Relaxed structures from a DFT study of the aqueous cleavage of the Ge-O bond of Ge(OH)3-OSi(OH)3 (a cluster model of SiGe's oxide) by HF; 3 further explicit waters

They can include metastable forms and fragments. Learned potentials proposed many of the starting structures.

The reactants' complex (1 F, 1 Ge, 13 H, 10 O and 1 Si atoms, singlet), relaxed in B3LYP-D4 in a continuum of water:
26
pbc="F F F"
O 1.223 -0.26 -1.523
Si 1.056 1.282 -0.992
O 1.962 1.53 0.334
O 1.605 2.245 -2.193
O -0.527 1.593 -0.712
Ge -1.794 1.044 0.395
O -1.551 1.651 2.03
O -3.276 1.698 -0.306
O -1.763 -0.742 0.463
F 0.884 0.795 2.597
O 2.089 -2.168 0.247
O -1.066 -1.629 -2.032
O 0.315 -1.463 1.973
H 0.41 -0.748 -1.811
H 1.601 1.263 1.223
H 1.7 3.194 -2.021
H -0.648 1.39 2.358
H -4.073 1.44 0.187
H -1.616 -1.136 -0.436
H 1.916 -1.481 -0.441
H 1.043 -1.782 1.326
H 2.996 -2.009 0.553
H -1.628 -1.327 -2.764
H -0.954 -2.583 -2.17
H 0.6 -0.487 2.3
H -0.507 -1.31 1.415

The products' complex (1 F, 1 Ge, 13 H, 10 O and 1 Si atoms, singlet), relaxed in B3LYP-D4 in a continuum of water:
26
pbc="F F F"
O -3.538 1.357 -0.758
Si -1.992 0.855 -0.573
O -0.991 2.137 -0.441
O -2.009 -0.002 0.828
O -1.614 -0.094 -1.847
Ge 1.667 -0.37 1.742
O 1.293 -1.675 0.63
O 0.153 0.228 2.456
O 2.725 0.847 1.066
F 2.619 -1.023 3.072
O -1.158 -2.64 0.76
O 1.002 -0.816 -1.967
O 1.581 1.714 -1.212
H -3.787 1.786 -1.59
H -0.05 2.049 -0.738
H -1.278 0.172 1.469
H 0.382 -2.086 0.76
H 0.262 1.058 2.95
H 2.355 1.23 0.222
H 2.033 2.32 -1.82
H -1.402 -3.08 1.59
H -1.631 -1.776 0.776
H 1.369 -1.4 -2.648
H 1.198 -1.234 -1.095
H 1.49 0.85 -1.685
H -0.68 -0.405 -1.948

An intermediate (1 F, 1 Ge, 13 H, 10 O and 1 Si atoms, singlet), relaxed in B3LYP-D4 in a continuum of water:
26
pbc="F F F"
O 0.428 -1.294 3.18
Si 0.023 -1.067 1.609
O 0.017 -2.52 0.87
O -1.494 -0.448 1.587
O 1.077 -0.037 0.923
Ge 1.52 0.841 -0.556
O 1.833 2.589 -0.367
O 1.389 -0.031 -2.125
O -0.368 1.419 -0.911
F 3.301 0.412 -0.395
O -2.169 -0.454 -1.268
O -0.19 -2.274 -1.834
O -1.493 2.312 1.363
H 1.297 -1.671 3.383
H -0.046 -2.533 -0.118
H -1.575 0.533 1.621
H 2.773 2.734 -0.169
H 2.269 -0.352 -2.386
H -1.038 0.695 -1.144
H -0.93 2.805 1.982
H -1.638 -1.221 -1.582
H -2.28 -0.613 -0.311
H -0.047 -2.974 -2.488
H 0.435 -1.542 -2.055
H -2.328 2.805 1.322
H -0.764 1.889 -0.129

An intermediate (1 F, 1 Ge, 13 H, 10 O and 1 Si atoms, singlet), relaxed in B3LYP-D4 in a continuum of water:
26
pbc="F F F"
O 1.297 -1.697 0.919
Si 0.748 -0.396 1.738
O -0.628 -0.719 2.591
O 1.876 0.001 2.858
O 0.299 0.806 0.756
Ge 0.953 1.562 -0.743
O 1.126 3.35 -0.764
O 1.395 0.443 -2.103
O -0.766 1.7 -1.518
F 2.705 1.39 -0.092
O -2.066 -0.41 -1.297
O 0.095 -1.873 -1.545
O -2.951 -0.539 1.122
H 0.871 -1.9 0.052
H -0.607 -1.414 3.266
H 2.781 0.167 2.551
H 1.989 3.599 -0.397
H 2.34 0.23 -2.037
H -1.554 0.526 -1.385
H -2.17 -0.644 1.716
H -1.336 -1.098 -1.399
H -2.427 -0.483 -0.342
H 0.176 -2.609 -2.17
H 0.623 -1.119 -1.914
H -3.506 -1.317 1.283
H -1.264 2.444 -1.146

An intermediate (1 F, 1 Ge, 13 H, 10 O and 1 Si atoms, singlet), relaxed in B3LYP-D4 in a continuum of water:
26
pbc="F F F"
O -0.639 -3.011 0.795
Si 0.444 -1.873 0.364
O 1.82 -2.094 1.211
O 0.816 -1.925 -1.211
O -0.193 -0.371 0.732
Ge -2.052 0.416 0.429
O -2.111 0.878 2.15
O -1.249 1.508 -0.75
O -2.509 -1.235 -0.099
F -3.711 1.119 0.13
O 2.853 1.57 -0.859
O 0.754 0.523 -2.291
O 1.48 1.349 1.427
H -1.551 -2.745 0.555
H 1.765 -2.213 2.172
H 0.82 -1.062 -1.709
H -1.336 0.55 2.633
H -1.9 2.102 -1.159
H -3.449 -1.279 -0.338
H 2.044 1.489 0.614
H 2.176 1.193 -1.472
H 3.599 0.952 -0.892
H 0.607 0.661 -3.239
H -0.022 0.927 -1.824
H 1.044 2.2 1.596
H 0.499 0.371 1.034
